Relaxed structures from a DFT study of an O vacancy near the interface of amorphous Al2O3 on bixbyite In2O3(001)

They can include metastable forms and reference structures, such as a clean host or a free molecule. Learned potentials proposed many of the starting structures, and made any amorphous part.

A reaction's end (Al44HIn48O137, charge +1), relaxed in r2SCAN:
230
Lattice="10.1571 0 0 0 10.1571 0 0 0 26.5713" pbc="T T T"
O 9.406 3.256 0.046
O 6.579 4.109 0.142
O 3.853 9.486 0.336
In 0.069 4.912 1.042
In 2.652 7.843 0.991
In 0.184 9.883 1.025
In 7.806 2.699 1.212
In 2.724 2.763 1.17
In 5.29 5.448 1.211
In 7.606 7.75 1.174
In 5.277 0.556 1.268
O 1.237 6.393 2.014
O 9.31 1.246 2.102
O 6.304 9.099 2.15
O 4.156 4.031 2.202
O 3.983 6.809 2.312
O 1.681 9.196 2.399
O 3.637 1.335 2.53
O 1.349 3.669 2.528
O 8.74 4.147 2.53
O 6.752 6.326 2.52
O 9.078 8.663 2.462
O 6.475 1.732 2.661
In 7.828 0.113 3.345
In 2.655 5.239 3.307
In 0.471 7.75 3.616
In 9.982 2.702 3.671
In 5.512 7.754 3.675
In 4.884 2.685 3.769
In 2.647 0.163 3.994
In 7.768 5.232 4.071
O 3.988 8.725 4.739
O 1.346 1.739 4.802
O 6.419 3.681 4.828
O 1.705 6.369 4.821
O 9.099 6.815 4.785
O 8.743 1.282 4.86
O 3.632 4.144 4.896
O 6.782 9.188 4.859
O 6.309 6.442 5.243
O 1.236 9.118 5.185
O 4.08 1.334 5.271
O 9.202 4.034 5.266
In 0.143 0.502 6.212
In 2.677 2.706 6.235
In 7.768 2.697 6.228
In 5.213 4.9 6.248
In 0.144 5.589 6.217
In 2.658 7.783 6.2
In 7.75 7.781 6.214
In 5.219 9.967 6.208
O 6.329 1.362 7.173
O 1.262 4.053 7.2
O 4.079 6.441 7.181
O 9.181 9.12 7.165
O 8.724 6.359 7.546
O 3.632 9.204 7.53
O 1.709 1.276 7.566
O 9.109 1.726 7.634
O 6.793 4.124 7.556
O 1.329 6.819 7.618
O 6.402 8.75 7.622
O 4.02 3.663 7.667
In 7.749 0.164 8.397
In 2.673 5.243 8.43
In 4.856 7.788 8.744
In 0.493 2.699 8.758
In 5.568 2.7 8.775
In 9.945 7.782 8.752
In 2.673 0.16 9.098
In 7.77 5.239 9.091
O 6.41 6.816 9.824
O 6.788 1.274 9.938
O 4.011 1.727 9.921
O 9.114 3.658 9.861
O 1.328 8.748 9.873
O 8.718 9.208 9.925
O 1.714 4.12 9.981
O 3.632 6.373 9.957
O 1.249 1.358 10.345
O 6.364 4.055 10.303
O 9.199 6.429 10.324
O 4.085 9.143 10.307
In 5.194 0.522 11.316
In 2.679 2.672 11.342
In 7.786 2.702 11.274
In 0.145 4.87 11.3
In 5.248 5.596 11.277
In 2.679 7.808 11.292
In 7.72 7.784 11.26
In 0.116 9.99 11.29
O 4.141 4.022 12.184
O 6.278 9.122 12.23
O 1.243 6.412 12.344
O 9.179 1.356 12.371
O 6.428 1.8 12.634
O 8.765 4.101 12.628
O 6.808 6.354 12.592
O 9.081 8.76 12.626
O 1.676 9.179 12.642
O 4.026 6.865 12.683
O 3.627 1.288 12.838
O 1.38 3.639 12.765
In 7.674 0.118 13.426
In 2.75 5.257 13.4
In 4.924 2.72 13.843
In 0.377 7.73 13.763
In 10.009 2.697 13.909
In 5.522 7.75 13.908
In 7.895 5.303 14.133
In 2.572 0.034 14.266
O 3.928 4.303 14.851
O 8.925 6.974 14.878
O 6.975 8.964 14.898
O 4.155 9.014 15.011
O 1.084 1.367 15.058
O 6.73 3.561 15.079
O 8.684 1.114 15.211
O 5.788 1.217 15.196
O 6.156 6.191 15.247
O 9.38 4.167 15.301
O 2.118 6.195 15.273
O 1.114 8.843 15.415
Al 7.239 1.976 15.764
Al 7.983 8.047 15.95
Al 0.002 0.132 16.061
Al 4.785 0.104 16.1
Al 5.958 4.749 16.172
O 3.366 1.138 16.307
Al 3.066 4.891 16.325
O 1.635 3.8 16.468
Al 1.663 7.266 16.634
Al 0.098 4.716 16.697
Al 1.963 2.053 16.789
O 9.154 9.021 16.911
O 4.645 4.085 17.149
O 0.119 6.433 17.236
O 7.357 4.9 17.389
O 7.08 7.615 17.405
O 0.663 1.026 17.493
O 7.211 2.016 17.546
O 5.552 9.861 17.625
O 2.858 6.098 17.667
O 1.475 8.488 17.954
O 9.547 3.748 18.168
Al 7.785 3.476 18.346
Al 9.886 8.08 18.34
Al 7.585 6.311 18.425
O 2.554 2.798 18.602
H 10.063 2.982 18.55
Al 4.255 3.253 18.627
Al 5.878 8.289 18.62
Al 6.503 0.793 18.719
O 4.17 7.953 19.039
Al 0.738 0.724 19.248
Al 2.612 8.71 19.257
O 5.082 1.822 19.427
Al 3.407 6.217 19.405
O 6.257 6.627 19.488
O 8.928 6.882 19.49
O 6.837 9.435 19.64
O 9.767 9.465 19.593
O 2.515 0.237 19.721
O 4.354 4.644 19.695
O 6.888 3.894 19.756
O 7.81 1.475 20.083
Al 1.607 3.111 20.145
O 2.045 7.315 20.179
Al 5.923 5.313 20.632
Al 3.953 0.979 20.735
O 2.128 4.869 20.719
Al 8.3 9.738 20.669
Al 6.463 2.574 20.971
Al 9.128 2.154 21.319
O 2.988 2.5 21.335
Al 8.531 6.707 21.294
O 4.332 6.253 21.369
Al 1.497 6.367 21.534
O 0.424 3.161 21.553
Al 3.708 4.382 21.665
O 5.505 1.233 21.772
O 5.442 3.918 21.841
O 7.272 5.636 21.793
O 7.916 8.325 21.817
O 3.725 9.485 21.792
O 9.227 0.499 21.996
O 7.794 2.939 22.146
O 10.011 6.022 22.095
Al 4.001 7.731 22.271
Al 1.697 2.822 22.805
O 2.36 7.287 22.816
O 1.518 1.025 23.064
Al 6.934 4.246 23.128
Al 2.958 0.031 23.205
O 2.821 4.243 23.298
Al 6.981 8.323 23.378
Al 10.138 0.154 23.477
Al 5.738 1.219 23.522
O 5.241 7.806 23.553
Al 9.979 4.972 23.664
O 0.114 8.624 23.963
O 6.915 10.052 23.997
O 4.096 0.983 24.122
O 0.557 3.357 24.056
O 6.157 2.768 24.205
O 8.376 4.709 24.212
O 6.05 5.386 24.224
O 7.958 7.364 24.454
Al 1.73 7.744 24.528
O 0.88 6.018 24.64
O 2.581 9.311 24.616
O 9.458 1.077 24.858
Al 4.911 6.508 24.95
Al 2.51 5.009 25.063
Al 7.461 5.784 25.34
O 3.156 6.802 25.345
Al 7.917 0.38 25.426
Al 9.452 7.787 25.414
Al 0.396 2.482 25.595
Al 3.23 0.492 25.731
Al 5.337 3.315 25.662
O 4.194 4.692 25.761
O 1.696 3.987 26.306
O 6.07 6.83 26.321
O 0.904 8.155 26.322
O 8.593 9.148 26.327
O 1.603 1.255 26.366
O 4.271 2.006 26.432
O 6.908 1.189 26.552
O 8.818 6.355 26.561

A reaction's end (Al44HIn48O137, charge +1), relaxed in r2SCAN:
230
Lattice="10.1571 0 0 0 10.1571 0 0 0 26.5713" pbc="T T T"
O 9.424 3.271 0.003
O 8.779 6.366 0.016
O 6.422 4.099 0.129
O 1.754 4.336 0.067
O 3.785 9.592 0.321
In 2.646 7.909 1.013
In 7.769 2.719 1.148
In 0.01 4.951 1.128
In 0.134 9.889 1.061
In 2.635 2.795 1.213
In 7.564 7.796 1.162
In 5.228 0.614 1.252
In 5.319 5.499 1.296
O 9.263 1.278 2.083
O 1.193 6.464 2.078
O 6.252 9.135 2.136
O 4.114 4.086 2.184
O 3.974 6.858 2.338
O 1.656 9.252 2.413
O 3.596 1.385 2.534
O 8.668 4.148 2.508
O 6.767 6.379 2.543
O 9.036 8.694 2.472
O 6.439 1.772 2.632
O 1.298 3.691 2.625
In 7.778 0.149 3.339
In 2.621 5.28 3.32
In 0.444 7.786 3.646
In 9.938 2.7 3.692
In 5.497 7.795 3.699
In 4.859 2.723 3.762
In 2.632 0.191 4.014
In 7.755 5.249 4.091
O 1.32 1.742 4.821
O 6.405 3.696 4.826
O 9.082 6.828 4.795
O 3.967 8.754 4.754
O 8.715 1.29 4.861
O 3.619 4.165 4.891
O 1.691 6.39 4.855
O 6.765 9.209 4.862
O 6.294 6.459 5.248
O 1.223 9.131 5.199
O 4.075 1.356 5.268
O 9.181 4.048 5.264
In 0.133 0.511 6.227
In 2.666 2.717 6.238
In 7.753 2.707 6.239
In 0.138 5.596 6.228
In 2.649 7.795 6.22
In 7.741 7.792 6.225
In 5.204 9.986 6.224
In 5.202 4.909 6.254
O 6.326 1.369 7.179
O 1.25 4.054 7.2
O 4.076 6.45 7.184
O 9.175 9.124 7.172
O 8.72 6.364 7.55
O 3.632 9.207 7.539
O 1.711 1.274 7.572
O 9.105 1.735 7.635
O 6.789 4.134 7.558
O 1.326 6.819 7.633
O 6.398 8.759 7.625
O 4.019 3.666 7.662
In 7.752 0.164 8.408
In 2.672 5.242 8.433
In 0.502 2.689 8.77
In 5.567 2.701 8.782
In 4.867 7.78 8.753
In 9.949 7.783 8.765
In 2.676 0.151 9.111
In 7.779 5.235 9.098
O 6.424 6.811 9.833
O 6.797 1.271 9.938
O 4.022 1.712 9.905
O 9.122 3.649 9.873
O 1.339 8.736 9.883
O 8.729 9.203 9.933
O 1.731 4.101 9.973
O 3.649 6.356 9.953
O 6.385 4.044 10.304
O 9.212 6.417 10.326
O 4.101 9.127 10.312
O 1.257 1.344 10.352
In 5.215 0.504 11.318
In 2.705 2.649 11.344
In 7.801 2.688 11.288
In 0.163 4.853 11.296
In 5.266 5.574 11.28
In 2.701 7.78 11.294
In 7.743 7.775 11.273
In 0.13 9.979 11.311
O 4.171 3.995 12.186
O 6.309 9.107 12.242
O 1.261 6.389 12.332
O 9.184 1.342 12.38
O 6.443 1.793 12.632
O 6.847 6.324 12.597
O 9.104 8.745 12.646
O 1.701 9.145 12.639
O 1.375 3.614 12.729
O 8.798 4.085 12.658
O 4.053 6.816 12.677
O 3.67 1.242 12.793
In 2.757 5.209 13.383
In 7.681 0.109 13.462
In 0.412 7.701 13.767
In 4.934 2.669 13.875
In 10.027 2.693 13.92
In 5.587 7.684 13.893
In 7.951 5.28 14.152
In 2.654 10.122 14.235
O 3.702 4.051 14.841
O 8.97 6.949 14.891
O 7.009 8.928 14.935
O 1.127 1.361 14.993
O 4.246 8.909 14.969
O 6.756 3.576 15.081
O 8.747 1.092 15.219
O 5.922 1.182 15.167
O 2.159 6.185 15.235
O 6.226 6.16 15.268
O 9.398 4.085 15.426
O 1.161 8.818 15.417
Al 7.332 2.017 15.756
Al 4.924 0.013 16.012
Al 0.056 0.105 16.049
O 3.439 1.019 16.004
Al 8.032 8.016 15.982
Al 6.175 4.775 16.281
Al 3.07 4.873 16.3
Al 2.053 2.001 16.551
O 1.645 3.791 16.641
Al 1.702 7.248 16.617
Al 0.063 4.663 16.88
O 9.207 9.008 16.927
O 4.748 4.217 17.109
O 0.146 6.439 17.256
O 0.817 0.977 17.426
O 7.13 7.58 17.445
O 7.244 2.082 17.516
O 7.533 4.854 17.477
O 2.875 6.112 17.605
O 5.617 9.877 17.62
O 1.549 8.433 17.988
O 3.023 2.383 18.172
Al 9.969 8.055 18.34
Al 4.527 3.267 18.542
O 9.672 3.897 18.519
Al 7.649 6.291 18.497
H 3.077 1.491 18.571
Al 7.94 3.38 18.559
Al 5.912 8.289 18.641
Al 6.604 0.822 18.678
O 4.206 7.95 19.038
Al 0.828 0.804 19.199
Al 2.658 8.673 19.317
Al 3.2 6.102 19.362
O 5.194 1.825 19.466
O 6.316 6.666 19.55
O 2.631 0.261 19.648
O 8.979 6.924 19.554
O 6.967 9.497 19.633
O 9.883 9.48 19.587
Al 0.794 3.44 19.744
O 6.723 3.969 19.704
O 4.234 4.565 19.672
O 7.893 1.796 19.875
O 1.838 4.873 20.134
O 2.106 7.316 20.33
Al 5.875 5.369 20.67
Al 8.428 9.476 20.655
Al 3.999 0.963 20.78
Al 6.376 2.616 20.924
Al 8.96 2.091 21.324
O 4.265 6.218 21.305
Al 8.604 6.601 21.34
O 3.077 2.417 21.448
Al 3.661 4.196 21.42
O 0.174 3.192 21.463
Al 1.643 6.114 21.642
O 5.564 1.187 21.751
O 5.382 3.922 21.84
O 7.295 5.564 21.8
O 7.947 8.208 21.846
O 3.694 9.504 21.8
O 9.093 0.435 21.93
O 10.072 5.962 22.142
O 7.677 2.874 22.162
Al 3.936 7.715 22.208
Al 1.597 2.849 22.535
O 2.357 4.594 22.589
O 1.389 1.029 22.922
O 2.373 7.299 22.912
Al 6.939 4.216 23.137
Al 2.884 0.114 23.162
Al 10.069 0.12 23.394
Al 6.94 8.267 23.369
Al 5.716 1.215 23.498
O 5.203 7.735 23.497
Al 10.051 4.965 23.691
O 0.071 8.63 23.956
O 6.848 10.002 23.985
O 4.049 1.047 24.082
O 0.761 3.38 24.088
O 6.145 2.751 24.209
O 8.433 4.671 24.219
O 6.115 5.38 24.225
O 7.943 7.36 24.471
Al 1.716 7.849 24.539
O 2.489 9.439 24.605
O 9.352 1.08 24.741
O 0.837 6.094 24.723
Al 4.861 6.44 24.888
O 4.03 4.684 25.259
Al 2.364 5.266 25.334
Al 7.477 5.784 25.326
Al 7.843 0.348 25.396
Al 9.441 7.788 25.423
Al 0.253 2.384 25.479
O 3.138 6.937 25.521
Al 5.213 3.367 25.562
Al 3.178 0.595 25.703
O 1.54 1.367 26.318
O 6.001 6.789 26.307
O 0.864 8.225 26.341
O 8.561 9.16 26.313
O 4.182 2.099 26.412
O 6.875 1.179 26.537

A reaction's end (Al44HIn48O137, charge +1), relaxed in r2SCAN:
230
Lattice="10.1571 0 0 0 10.1571 0 0 0 26.5713" pbc="T T T"
O 8.833 6.41 0.035
O 6.475 4.14 0.113
O 1.816 4.391 0.073
O 3.826 9.668 0.293
In 2.708 7.976 1.008
In 7.827 2.749 1.118
In 0.057 4.978 1.124
In 0.163 9.927 1.051
In 5.278 0.673 1.219
In 2.686 2.826 1.181
In 7.596 7.843 1.151
In 5.367 5.533 1.297
O 9.302 1.312 2.079
O 1.232 6.504 2.072
O 6.278 9.178 2.125
O 4.151 4.127 2.177
O 4.013 6.898 2.334
O 1.689 9.293 2.403
O 3.633 1.421 2.517
O 8.704 4.178 2.494
O 6.807 6.42 2.541
O 9.066 8.734 2.467
O 6.478 1.817 2.615
O 1.338 3.713 2.613
In 7.799 0.185 3.329
In 2.65 5.312 3.309
In 0.468 7.811 3.635
In 9.969 2.731 3.683
In 4.885 2.752 3.749
In 5.523 7.832 3.692
In 2.658 0.225 4.003
In 7.777 5.272 4.082
O 1.339 1.764 4.82
O 6.424 3.722 4.823
O 9.101 6.855 4.793
O 3.985 8.78 4.755
O 8.736 1.317 4.854
O 3.638 4.188 4.886
O 1.709 6.41 4.852
O 6.786 9.239 4.859
O 6.306 6.482 5.243
O 1.24 9.156 5.19
O 4.095 1.383 5.261
O 9.196 4.07 5.258
In 0.141 0.526 6.22
In 2.678 2.74 6.233
In 7.763 2.724 6.234
In 0.149 5.619 6.225
In 2.658 7.815 6.216
In 7.751 7.812 6.221
In 5.213 10.005 6.223
In 5.212 4.932 6.251
O 6.333 1.385 7.182
O 1.255 4.072 7.2
O 4.079 6.465 7.189
O 9.184 9.14 7.181
O 3.635 9.226 7.542
O 1.715 1.294 7.572
O 9.106 1.745 7.631
O 6.787 4.145 7.557
O 8.719 6.375 7.551
O 1.328 6.841 7.637
O 6.4 8.771 7.625
O 4.021 3.683 7.667
In 7.755 0.173 8.414
In 2.668 5.257 8.438
In 0.497 2.701 8.764
In 5.561 2.709 8.785
In 4.864 7.797 8.756
In 9.937 7.787 8.775
In 2.663 0.161 9.11
In 7.768 5.243 9.098
O 6.412 6.82 9.843
O 6.783 1.271 9.942
O 4.013 1.716 9.921
O 9.107 3.645 9.87
O 1.325 8.748 9.894
O 1.713 4.111 9.976
O 3.638 6.373 9.961
O 8.71 9.2 9.952
O 6.374 4.05 10.308
O 9.185 6.417 10.333
O 4.084 9.139 10.317
O 1.235 1.342 10.357
In 5.202 0.504 11.327
In 2.675 2.65 11.337
In 7.787 2.68 11.29
In 0.13 4.848 11.298
In 5.25 5.588 11.281
In 2.683 7.802 11.299
In 7.721 7.764 11.303
In 0.113 9.965 11.329
O 4.14 4 12.151
O 1.24 6.392 12.293
O 6.272 9.097 12.264
O 9.164 1.323 12.393
O 6.426 1.778 12.637
O 6.793 6.322 12.63
O 1.357 3.608 12.748
O 8.764 4.077 12.654
O 4.029 6.852 12.691
O 9.093 8.717 12.674
O 1.673 9.138 12.681
O 3.624 1.263 12.837
In 2.735 5.229 13.339
In 7.655 0.066 13.476
In 4.921 2.696 13.845
In 0.401 7.646 13.797
In 10.01 2.665 13.917
In 5.513 7.696 13.962
In 7.858 5.24 14.167
In 2.59 0.006 14.273
O 3.835 4.224 14.795
O 8.936 6.878 14.896
O 6.988 8.866 14.946
O 4.16 9.004 15.046
O 1.083 1.317 15.052
O 6.663 3.548 15.068
O 8.681 1.044 15.214
O 5.823 1.172 15.177
O 2.041 6.206 15.162
O 6.144 6.141 15.334
O 9.288 4.019 15.389
O 1.14 8.795 15.468
Al 7.263 1.987 15.742
Al 10.127 0.053 16.047
Al 7.981 7.92 16
Al 4.804 0.103 16.123
Al 3.012 4.866 16.222
O 3.383 1.15 16.348
Al 6.003 4.696 16.292
O 1.585 3.784 16.427
Al 1.665 7.27 16.588
Al 1.907 2.016 16.752
Al 0.012 4.643 16.768
O 9.177 8.914 16.923
O 4.573 4.085 17.166
O 0.144 6.393 17.218
O 7.433 4.787 17.428
O 0.672 0.907 17.459
O 7.228 2.064 17.49
O 2.854 6.124 17.495
O 7.162 7.481 17.516
O 5.643 9.86 17.617
O 1.494 8.383 18.125
Al 9.863 7.858 18.335
O 9.726 3.778 18.378
Al 7.946 3.364 18.51
O 2.349 2.776 18.589
Al 4.077 3.221 18.616
Al 7.521 6.121 18.593
Al 5.971 8.295 18.632
Al 6.529 0.87 18.669
O 4.253 7.878 18.821
Al 0.844 0.297 19.09
Al 3.191 6.098 19.243
O 5.047 1.86 19.346
Al 2.802 8.656 19.304
Al 1.021 3.668 19.477
O 8.961 6.697 19.541
O 9.781 9.21 19.612
O 2.578 0.191 19.688
O 4.168 4.601 19.746
O 6.308 6.747 19.679
O 6.925 9.551 19.651
H 0.129 1.496 19.828
O 7.844 1.857 19.826
O 6.936 4.154 19.771
O 1.677 5.236 19.931
O 2.521 7.394 20.505
Al 4.051 1.015 20.728
Al 8.372 9.473 20.677
Al 6.003 5.45 20.828
Al 6.564 2.705 20.937
Al 9.128 2.087 21.144
O 0.409 3.149 21.128
Al 8.675 6.596 21.346
O 3.215 2.454 21.487
Al 3.871 4.262 21.562
O 4.481 6.118 21.601
Al 1.697 6.155 21.612
O 5.688 1.256 21.665
O 7.973 8.196 21.844
O 3.821 9.554 21.79
O 9.124 0.451 21.867
O 5.568 3.902 21.869
O 7.4 5.609 21.938
O 7.932 2.934 22.119
O 10.144 5.994 22.159
Al 3.95 7.713 22.173
Al 1.656 2.881 22.401
O 2.368 4.622 22.414
O 1.428 1.052 22.829
O 2.416 7.31 22.957
Al 2.948 0.174 23.11
Al 7.109 4.202 23.179
Al 10.107 0.151 23.335
Al 5.787 1.23 23.428
Al 6.975 8.267 23.373
O 5.241 7.772 23.522
Al 10.124 5.026 23.712
O 0.112 8.669 23.941
O 6.906 10.02 23.95
O 4.121 1.106 24.031
O 0.786 3.402 23.959
O 6.274 2.74 24.181
O 8.531 4.699 24.286
O 6.185 5.33 24.276
O 7.987 7.375 24.482
Al 1.771 7.922 24.544
O 2.542 9.513 24.564
O 9.404 1.111 24.694
O 0.898 6.139 24.752
Al 4.924 6.47 24.848
O 4.04 4.723 25.139
Al 7.896 0.387 25.358
Al 0.305 2.425 25.402
Al 2.425 5.365 25.387
Al 7.532 5.804 25.363
Al 9.488 7.829 25.415
Al 5.291 3.45 25.477
O 3.209 7.003 25.566
Al 3.244 0.669 25.654
O 1.612 1.446 26.251
O 6.047 6.814 26.302
O 0.918 8.286 26.327
O 8.607 9.201 26.296
O 4.257 2.175 26.366
O 6.946 1.203 26.526
O 9.503 3.29 26.551

A reaction's end (Al44HIn48O137, charge +1), relaxed in r2SCAN:
230
Lattice="10.1571 0 0 0 10.1571 0 0 0 26.5713" pbc="T T T"
O 6.553 4.061 0.08
O 1.974 4.537 0.27
O 3.887 9.452 0.34
In 2.668 7.761 0.96
In 7.891 2.695 1.123
In 0.099 4.957 1.09
In 0.217 9.825 1.079
In 2.721 2.798 1.23
In 5.346 5.426 1.244
In 7.611 7.745 1.157
In 5.29 0.563 1.257
O 9.318 1.242 2.089
O 1.202 6.442 2.146
O 6.317 9.094 2.134
O 4.221 4.025 2.225
O 4.009 6.786 2.327
O 1.727 9.167 2.416
O 3.667 1.338 2.542
O 8.749 4.135 2.484
O 6.79 6.329 2.522
O 9.081 8.658 2.471
O 6.511 1.743 2.615
O 1.379 3.636 2.675
In 7.832 0.125 3.33
In 2.664 5.247 3.32
In 9.986 2.678 3.688
In 0.488 7.764 3.663
In 5.521 7.757 3.671
In 4.926 2.677 3.769
In 2.669 0.159 3.995
In 7.797 5.226 4.064
O 1.357 1.71 4.837
O 6.45 3.681 4.832
O 9.11 6.813 4.805
O 4.008 8.726 4.757
O 8.75 1.275 4.869
O 3.665 4.143 4.906
O 1.737 6.358 4.887
O 6.795 9.193 4.853
O 6.324 6.442 5.238
O 1.256 9.117 5.214
O 4.103 1.339 5.279
O 9.217 4.036 5.264
In 0.162 0.503 6.229
In 2.692 2.713 6.23
In 7.785 2.702 6.235
In 5.226 4.905 6.245
In 0.164 5.591 6.229
In 2.679 7.783 6.221
In 7.76 7.784 6.213
In 5.235 9.971 6.209
O 6.342 1.369 7.183
O 1.275 4.057 7.22
O 4.106 6.446 7.204
O 9.19 9.127 7.178
O 3.648 9.216 7.548
O 1.724 1.292 7.59
O 9.123 1.737 7.648
O 6.806 4.132 7.566
O 8.739 6.368 7.557
O 6.418 8.758 7.626
O 4.03 3.67 7.679
O 1.347 6.825 7.656
In 7.759 0.174 8.401
In 2.691 5.252 8.442
In 0.505 2.714 8.771
In 5.58 2.714 8.777
In 4.87 7.803 8.751
In 9.958 7.795 8.759
In 2.688 0.182 9.109
In 7.778 5.257 9.096
O 6.424 6.836 9.834
O 6.804 1.296 9.944
O 4.022 1.757 9.948
O 9.129 3.683 9.881
O 1.334 8.775 9.89
O 8.729 9.227 9.939
O 1.724 4.143 10.009
O 3.642 6.39 9.975
O 6.37 4.075 10.32
O 9.208 6.449 10.337
O 4.093 9.166 10.321
O 1.26 1.382 10.369
In 5.207 0.545 11.313
In 7.8 2.73 11.279
In 0.156 4.903 11.316
In 5.26 5.626 11.282
In 2.681 7.835 11.296
In 7.738 7.801 11.271
In 0.123 10.01 11.299
In 2.678 2.703 11.361
O 4.139 4.062 12.22
O 6.292 9.148 12.221
O 9.198 1.391 12.383
O 1.247 6.448 12.358
O 6.436 1.821 12.629
O 6.816 6.377 12.602
O 9.098 8.781 12.648
O 8.779 4.136 12.658
O 4.032 6.905 12.684
O 1.674 9.206 12.668
O 1.402 3.681 12.819
O 3.618 1.34 12.865
In 7.692 0.149 13.411
In 2.763 5.316 13.419
In 4.941 2.771 13.819
In 0.398 7.756 13.806
In 9.994 2.752 13.927
In 5.519 7.796 13.898
In 7.892 5.34 14.165
In 2.536 0.094 14.272
O 4.07 4.487 14.894
O 8.929 7.007 14.9
O 6.96 9.022 14.878
O 6.71 3.609 15.034
O 4.136 9.077 14.981
O 1.042 1.422 15.111
O 8.661 1.147 15.209
O 5.763 1.309 15.209
O 2.086 6.276 15.266
O 6.178 6.268 15.259
O 9.342 4.166 15.379
O 1.113 8.91 15.471
Al 7.238 2.043 15.762
Al 7.94 8.079 15.927
Al 4.739 0.183 16.051
Al 10.103 0.175 16.099
Al 5.814 4.769 16.075
O 3.317 1.197 16.308
Al 3.067 4.988 16.326
O 1.647 3.89 16.44
Al 0.09 4.794 16.731
Al 1.695 7.367 16.668
Al 1.875 2.091 16.758
O 9.105 9.049 16.913
O 4.583 4.07 17.177
O 0.165 6.51 17.248
O 7.33 4.947 17.297
O 7.007 7.695 17.373
O 5.555 9.941 17.532
O 0.571 1.08 17.552
O 7.286 2.089 17.55
O 3.009 6.26 17.608
O 1.414 8.536 18.054
Al 7.898 3.611 18.276
O 9.696 3.929 18.31
Al 9.819 8.093 18.326
Al 7.426 6.341 18.35
O 2.347 2.738 18.539
Al 5.811 8.4 18.531
Al 6.428 0.844 18.641
Al 4.07 3.201 18.592
O 4.13 8.198 19.015
Al 0.719 0.707 19.292
Al 3.697 6.396 19.333
O 5.962 6.533 19.27
O 4.986 1.823 19.394
Al 0.945 3.493 19.45
O 8.756 6.94 19.419
Al 2.514 8.703 19.403
O 6.762 9.461 19.608
O 9.691 9.507 19.622
H 8.567 1.787 19.681
O 6.887 3.894 19.677
O 4.173 4.576 19.691
O 2.383 0.254 19.842
O 7.711 1.399 19.989
O 2.172 7.18 20.221
O 1.728 4.652 20.48
Al 5.892 5.319 20.614
Al 8.217 9.727 20.693
Al 3.931 0.971 20.799
Al 6.422 2.623 20.921
O 4.379 6.343 21.208
Al 8.555 6.744 21.241
Al 3.603 4.191 21.408
O 3.111 2.417 21.564
Al 1.652 6.123 21.602
O 5.588 1.206 21.713
Al 9.323 2.295 21.738
O 7.282 5.659 21.688
O 5.408 3.939 21.769
O 7.875 8.326 21.809
O 3.743 9.498 21.791
O 9.149 0.533 22.018
O 10.036 6.115 22.001
O 7.759 2.958 22.055
Al 3.997 7.725 22.235
O 0.198 3.389 22.615
O 2.59 4.654 22.808
O 2.374 7.343 22.817
Al 1.891 2.852 22.904
O 1.467 0.968 22.952
Al 6.923 4.232 23.094
Al 2.922 0.003 23.209
Al -0.001 0.053 23.423
Al 9.946 4.992 23.437
Al 6.941 8.269 23.387
Al 5.74 1.17 23.478
O 5.214 7.756 23.532
O 0.1 8.552 23.951
O 6.919 10.013 23.981
O 4.112 0.921 24.113
O 6.166 2.732 24.137
O 6.117 5.403 24.146
O 8.415 4.654 24.157
O 7.958 7.339 24.448
Al 1.752 7.688 24.526
O 0.858 5.871 24.569
O 2.497 9.339 24.649
O 1.729 3.11 24.666
O 9.494 1.058 24.778
Al 4.841 6.358 24.907
Al 2.376 4.874 25.151
Al 7.473 5.752 25.303
Al 7.932 0.35 25.392
O 4.162 4.587 25.397
O 3.134 6.787 25.404
Al 9.45 7.751 25.413
Al 0.491 2.237 25.599
Al 5.31 3.251 25.595
Al 3.237 0.46 25.76
O 6.03 6.736 26.291
O 0.887 8.064 26.319
O 8.614 9.142 26.31
O 4.243 1.994 26.433
O 1.604 1.145 26.541
O 6.937 1.199 26.501
O 9.607 3.226 26.554
O 8.798 6.326 26.555
